Relaxed surfaces of La2Ru (Pnma)

Miller indices refer to the conventional cell with roughly a = 7.3 Å, b = 5.3 Å, c = 8.6 Å. A slab's termination, or an adsorbate's site, needn't be the most stable one. Unless it was free, the lattice is the bulk crystal's, which may come from another functional.

A (001) slab (16 La and 8 Ru atoms), relaxed in RPBE:
24
Lattice="5.3911 0 0 0 7.4687 0 0 0 31.326" pbc="T T F"
La 1.348 3.638 7.884
La 4.043 6.778 8.134
Ru 4.043 1.679 8.763
Ru 1.348 5.39 9.559
La 1.348 0.845 10.141
La 4.043 3.669 10.597
La 4.043 7.381 12.158
La 1.348 4.763 12.6
Ru 1.348 1.869 12.976
Ru 4.043 5.658 14.04
La 4.043 2.851 14.428
La 1.348 0.267 14.868
La 1.348 4.002 16.458
La 4.043 6.585 16.898
Ru 4.043 1.924 17.286
Ru 1.348 5.603 18.35
La 1.348 1.029 18.726
La 4.043 3.647 19.169
La 4.043 7.404 20.729
La 1.348 4.579 21.185
Ru 1.348 1.656 21.767
Ru 4.043 5.413 22.563
La 4.043 3.044 23.192
La 1.348 7.372 23.442

A (001) slab with CO added as an adsorbate (1 C, 32 La, 1 O and 16 Ru atoms), relaxed in RPBE with the first 24 atoms held:
50
Lattice="5.3911 7.4687 0 -5.3911 7.4687 0 0 0 31.326" pbc="T T F"
La 1.348 3.638 6.634
La 1.348 11.106 6.634
La -1.348 6.778 6.884
La 4.043 6.778 6.884
Ru -1.348 9.147 7.513
Ru 4.043 9.147 7.513
Ru 1.348 5.39 8.309
Ru 1.348 12.859 8.309
La -4.043 8.313 8.891
La 1.348 8.313 8.891
La -1.348 3.669 9.347
La -1.348 11.138 9.347
La -1.348 7.381 10.908
La 4.043 7.381 10.908
La 1.348 4.763 11.35
La 1.348 12.232 11.35
Ru 1.348 1.869 11.726
Ru 1.348 9.338 11.726
Ru -1.348 5.658 12.79
Ru 4.043 5.658 12.79
La -1.348 2.851 13.178
La -1.348 10.319 13.178
La -4.043 7.736 13.618
La 1.348 7.736 13.618
La 1.346 4.007 15.198
La 1.345 11.471 15.205
La 4.046 6.603 15.623
La -1.348 6.591 15.672
Ru -1.341 1.957 16.051
Ru -1.348 9.387 16.055
Ru 1.375 5.623 17.085
Ru 1.309 13.09 17.084
La -4.015 8.499 17.484
La 1.335 8.51 17.475
La -1.325 3.664 17.913
La -1.376 11.185 17.902
La 4.045 7.447 19.408
La -1.316 7.511 19.603
La 1.311 12.002 19.895
La 1.369 4.603 19.955
Ru -4.08 9.16 20.566
Ru 1.45 9.153 20.596
Ru -1.323 12.866 21.263
Ru -1.368 5.567 21.401
La -1.341 2.964 21.957
La -1.323 10.568 22.034
La -4.182 7.35 22.194
La 1.585 7.39 22.305
C -1.095 6.448 22.999
O -0.755 7.075 23.987

A (001) slab (32 La and 16 Ru atoms), relaxed in RPBE with the first 24 atoms held:
48
Lattice="5.3911 7.4687 0 -5.3911 7.4687 0 0 0 31.326" pbc="T T F"
La 1.348 3.638 6.634
La 1.348 11.106 6.634
La -1.348 6.778 6.884
La 4.043 6.778 6.884
Ru -1.348 9.147 7.513
Ru 4.043 9.147 7.513
Ru 1.348 5.39 8.309
Ru 1.348 12.859 8.309
La -4.043 8.313 8.891
La 1.348 8.313 8.891
La -1.348 3.669 9.347
La -1.348 11.138 9.347
La -1.348 7.381 10.908
La 4.043 7.381 10.908
La 1.348 4.763 11.35
La 1.348 12.232 11.35
Ru 1.348 1.869 11.726
Ru 1.348 9.338 11.726
Ru -1.348 5.658 12.79
Ru 4.043 5.658 12.79
La -1.348 2.851 13.178
La -1.348 10.319 13.178
La -4.043 7.736 13.618
La 1.348 7.736 13.618
La 1.349 4.008 15.199
La 1.347 11.477 15.2
La -1.348 6.589 15.647
La 4.044 6.59 15.646
Ru -1.347 1.93 16.045
Ru -1.349 9.407 16.042
Ru -4.043 5.613 17.086
Ru 1.347 5.614 17.086
La -4.045 8.51 17.472
La 1.351 8.51 17.469
La -1.347 3.664 17.92
La -1.349 11.133 17.916
La -1.346 7.436 19.465
La 4.042 7.44 19.476
La 1.347 4.609 19.932
La 1.348 12.076 19.928
Ru 1.35 9.148 20.508
Ru -4.045 9.152 20.503
Ru -1.35 5.447 21.311
Ru -1.344 12.905 21.301
La -1.351 3.076 21.933
La -1.347 10.535 21.934
La -4.042 7.401 22.182
La 1.351 7.4 22.187
